Relaxed surfaces of Pd5Te (C2/m)

Miller indices refer to the conventional cell with roughly a = 5.8 Å, b = 8.0 Å, c = 8.7 Å, beta = 96.8°. A slab's termination, or an adsorbate's site, needn't be the most stable one. Unless it was free, the lattice is the bulk crystal's, which may come from another functional.

A (001) slab with PdTe beyond the crystal's formula (Pd16Te4), relaxed in r2SCAN:
20
Lattice="4.8974 0 0 -1.5768 4.6367 0 0 0 27.8388" pbc="T T F"
Te 1.171 1.635 7.181
Pd 3.614 1.584 8.224
Pd 0.336 3.931 8.224
Pd 2.78 3.882 9.503
Pd 1.14 1.592 9.76
Pd 3.622 1.498 11.079
Pd 0.252 3.911 11.079
Te 2.675 3.735 12.122
Pd 1.203 1.68 12.658
Pd 3.621 0.914 13.919
Pd -0.3 3.722 13.919
Pd 2.117 2.956 15.181
Te 0.646 0.902 15.717
Pd 3.069 0.725 16.76
Pd -0.301 3.139 16.76
Pd 2.18 3.044 18.079
Pd 0.541 0.755 18.336
Pd 2.985 0.705 19.615
Pd -0.293 3.053 19.615
Te 2.149 3.001 20.658

A (001) slab with Pd4Te2 beyond the crystal's formula (Pd34Te8), relaxed in r2SCAN:
42
Lattice="4.8974 0 0 -1.7439 9.2734 0 0 0 28.9008" pbc="T T F"
Pd 4.375 0.738 7.452
Te 2.817 2.988 7.625
Te -0.687 7.722 7.631
Pd 0.344 3.097 8.728
Pd 3.48 5.367 8.71
Pd 1.781 7.68 8.736
Pd 1.911 0.732 8.784
Pd 1.025 5.406 10.013
Pd 4.351 0.769 10.137
Pd 2.74 3.07 10.244
Pd -0.648 7.689 10.25
Pd 1.838 0.738 11.624
Pd 0.316 3.155 11.589
Pd 3.401 5.376 11.581
Pd 1.839 7.766 11.598
Te 0.923 5.544 12.645
Te 4.248 0.919 12.709
Pd 2.774 2.982 13.166
Pd -0.561 7.603 13.17
Pd 0.283 3.72 14.436
Pd 2.861 5.567 14.441
Pd 1.294 0.916 14.465
Pd 1.869 8.343 14.46
Pd 3.7 1.654 15.734
Pd 0.393 6.307 15.731
Te 2.226 3.718 16.192
Te -1.09 8.366 16.255
Pd 1.261 1.481 17.311
Pd -0.261 3.899 17.277
Pd 2.892 6.144 17.303
Pd 1.329 8.534 17.319
Pd 3.734 1.566 18.657
Pd 0.48 6.221 18.651
Pd 2.123 3.867 18.764
Pd -1.192 8.504 18.887
Pd -0.334 3.905 20.116
Pd 1.233 1.539 20.172
Pd 2.949 6.23 20.165
Pd 1.25 8.543 20.19
Te 3.657 1.649 21.275
Te 0.519 6.188 21.27
Pd 2.099 3.899 21.449

A (001) slab with Pd2Te2 beyond the crystal's formula (Pd12Te4), relaxed in r2SCAN:
16
Lattice="4.8974 0 0 -1.5768 4.6367 0 0 0 26.4491" pbc="T T F"
Te 2.135 2.98 7.698
Pd 2.596 0.603 8.909
Pd -0.264 2.652 8.909
Pd 2.206 3.081 10.359
Te 0.464 0.647 10.602
Pd 2.937 0.745 11.823
Pd -0.24 3.02 11.823
Pd 2.2 3.071 13.179
Pd 0.524 0.732 13.27
Pd 2.963 0.783 14.627
Pd -0.213 3.057 14.627
Te 2.26 3.156 15.848
Pd 0.517 0.722 16.09
Pd 2.988 1.151 17.541
Pd 0.128 3.199 17.541
Te 0.589 0.823 18.751

A (001) slab with PdTe3 beyond the crystal's formula (Pd26Te8), relaxed in r2SCAN:
34
Lattice="5.7031 0 0 0 7.9633 0 0 0 26.4491" pbc="T T F"
Te 1.431 3.982 7.472
Te 3.849 0 7.576
Pd 4.551 3.982 8.115
Pd 2.613 2.04 8.814
Pd 2.613 5.923 8.814
Pd 5.565 1.541 8.897
Pd 5.565 6.422 8.897
Pd 0.925 3.982 10.168
Pd 3.686 0 10.368
Te 1.079 0 10.639
Te 3.858 3.982 10.669
Pd 5.212 1.97 11.793
Pd 2.36 2.058 11.817
Pd 2.36 5.905 11.817
Pd 5.212 5.993 11.793
Pd 0.892 3.982 13.115
Pd 3.759 0 13.175
Pd 0.919 0 13.274
Pd 3.785 3.982 13.334
Pd 2.317 2.058 14.633
Pd 2.317 5.905 14.633
Pd 5.168 1.97 14.656
Pd 5.168 5.993 14.656
Te 3.599 0 15.81
Te 0.819 3.982 15.78
Pd 0.992 0 16.081
Pd 3.752 3.982 16.281
Pd 4.815 1.541 17.552
Pd 2.065 2.04 17.635
Pd 2.065 5.923 17.635
Pd 4.815 6.422 17.552
Pd 0.126 3.982 18.334
Te 0.828 0 18.873
Te 3.247 3.982 18.978
